Relaxed structures: Ir(111) on YVO4(110) (zircon structure)

The metal film is strained to fit the substrate, and the learned potential PET-MAD placed it. DFT then relaxed the substrate's upper half and the film's two nearest planes, with the rest of the film rigid.

The substrate's slab alone (64 O, 16 V and 16 Y atoms), relaxed in r2SCAN+rVV10:
96
Lattice="11.8443 0 0 -5.2022 10.6407 0 0 0 28.9782" pbc="T T F"
O 2.979 1.452 5.5
O 8.901 1.452 5.5
O 0.339 3.871 5.501
O 6.261 3.871 5.501
O 0.378 6.772 5.5
O 6.3 6.772 5.5
O -2.262 9.192 5.501
O 3.66 9.192 5.501
V 2.958 0.002 6.372
V 8.88 0.002 6.372
V 0.357 5.322 6.372
V 6.279 5.322 6.372
Y 4.62 2.661 6.578
Y 10.542 2.661 6.578
Y 2.019 7.981 6.578
Y 7.941 7.981 6.578
O 4.383 0.364 7.325
O 10.305 0.364 7.325
O -1.069 4.96 7.323
O 4.853 4.96 7.323
O 1.782 5.684 7.325
O 7.704 5.684 7.325
O -3.67 10.28 7.323
O 2.252 10.28 7.323
O 0.273 2.24 8.087
O 6.195 2.24 8.087
O 3.043 3.082 8.085
O 8.966 3.082 8.085
O -2.328 7.56 8.087
O 3.594 7.56 8.087
O 0.442 8.402 8.085
O 6.364 8.402 8.085
Y 5.92 0 8.95
Y 11.842 0 8.95
Y 3.319 5.321 8.95
Y 9.241 5.321 8.95
V 1.659 2.66 9
V 7.581 2.66 9
V -0.942 7.981 9
V 4.98 7.981 9
O 1.87 1.245 9.915
O 7.792 1.245 9.915
O 1.451 4.075 9.915
O 7.373 4.075 9.915
O -0.731 6.565 9.915
O 5.191 6.565 9.915
O -1.15 9.396 9.915
O 4.772 9.396 9.915
O 4.831 1.245 10.573
O 10.753 1.245 10.573
O -1.51 4.075 10.573
O 4.412 4.075 10.573
O 2.23 6.565 10.573
O 8.152 6.565 10.573
O -4.111 9.396 10.573
O 1.811 9.396 10.573
Y 2.958 0 11.537
Y 8.88 0 11.537
V 4.62 2.66 11.488
V 10.542 2.66 11.488
Y 0.357 5.32 11.537
Y 6.279 5.32 11.537
V 2.019 7.98 11.488
V 7.941 7.98 11.488
O 3.234 2.24 12.401
O 9.156 2.24 12.401
O 0.082 3.082 12.403
O 6.004 3.082 12.403
O 0.633 7.56 12.401
O 6.555 7.56 12.401
O -2.519 8.402 12.403
O 3.403 8.402 12.403
O 1.418 0.363 13.157
O 7.34 0.363 13.157
O 1.89 4.96 13.165
O 7.812 4.96 13.165
O -1.183 5.684 13.157
O 4.739 5.684 13.157
O -0.711 10.281 13.165
O 5.211 10.281 13.165
Y 1.659 2.661 13.908
Y 7.581 2.661 13.908
Y -0.942 7.981 13.908
Y 4.98 7.981 13.908
V 5.919 0.001 14.114
V 11.841 0.001 14.114
V 3.318 5.322 14.114
V 9.24 5.322 14.114
O 0.021 1.45 14.987
O 5.943 1.45 14.987
O 3.302 3.872 14.984
O 9.224 3.872 14.984
O -2.58 6.77 14.987
O 3.342 6.77 14.987
O 0.7 9.192 14.984
O 6.623 9.192 14.984

The strained film alone (76 Ir atoms), relaxed in r2SCAN+rVV10:
76
Lattice="11.8443 0 0 -5.2022 10.6407 0 0 0 28.9782" pbc="T T F"
Ir 9.417 0.511 17.327
Ir 2.286 1.071 17.327
Ir 6.999 1.631 17.327
Ir -0.132 2.191 17.327
Ir 4.581 2.751 17.327
Ir 9.295 3.311 17.327
Ir 2.164 3.871 17.327
Ir 6.877 4.431 17.327
Ir -0.254 4.991 17.327
Ir 4.459 5.551 17.327
Ir -2.672 6.112 17.327
Ir 2.041 6.671 17.327
Ir 6.755 7.232 17.327
Ir -0.376 7.792 17.327
Ir 4.337 8.352 17.327
Ir -2.794 8.912 17.327
Ir 1.919 9.472 17.327
Ir 6.632 10.032 17.327
Ir -0.499 10.592 17.327
Ir 7.841 0.29 19.47
Ir 0.71 0.85 19.47
Ir 5.423 1.41 19.47
Ir 10.136 1.97 19.47
Ir 3.005 2.53 19.47
Ir 7.718 3.09 19.47
Ir 0.588 3.65 19.47
Ir 5.301 4.21 19.47
Ir -1.83 4.77 19.47
Ir 2.883 5.33 19.47
Ir 7.596 5.891 19.47
Ir 0.465 6.45 19.47
Ir 5.178 7.011 19.47
Ir -1.952 7.571 19.47
Ir 2.761 8.131 19.47
Ir 7.474 8.691 19.47
Ir 0.343 9.251 19.47
Ir 5.056 9.811 19.47
Ir -2.075 10.371 19.47
Ir 6.263 0.071 21.623
Ir 10.976 0.631 21.623
Ir 3.845 1.191 21.623
Ir 8.559 1.751 21.623
Ir 1.428 2.311 21.623
Ir 6.141 2.871 21.623
Ir -0.99 3.431 21.623
Ir 3.723 3.991 21.623
Ir 8.436 4.551 21.623
Ir 1.305 5.111 21.623
Ir 6.019 5.671 21.623
Ir -1.112 6.231 21.623
Ir 3.601 6.791 21.623
Ir -3.53 7.351 21.623
Ir 1.183 7.911 21.623
Ir 5.896 8.471 21.623
Ir -1.235 9.031 21.623
Ir 3.479 9.591 21.623
Ir -3.652 10.151 21.623
Ir 9.405 0.444 23.837
Ir 2.274 1.004 23.837
Ir 6.988 1.564 23.837
Ir -0.144 2.124 23.837
Ir 4.57 2.684 23.837
Ir 9.283 3.244 23.837
Ir 2.152 3.804 23.837
Ir 6.865 4.364 23.837
Ir -0.266 4.924 23.837
Ir 4.448 5.484 23.837
Ir -2.683 6.044 23.837
Ir 2.03 6.604 23.837
Ir 6.743 7.164 23.837
Ir -0.388 7.724 23.837
Ir 4.325 8.284 23.837
Ir -2.806 8.845 23.837
Ir 1.908 9.405 23.837
Ir 6.621 9.964 23.837
Ir -0.51 10.525 23.837
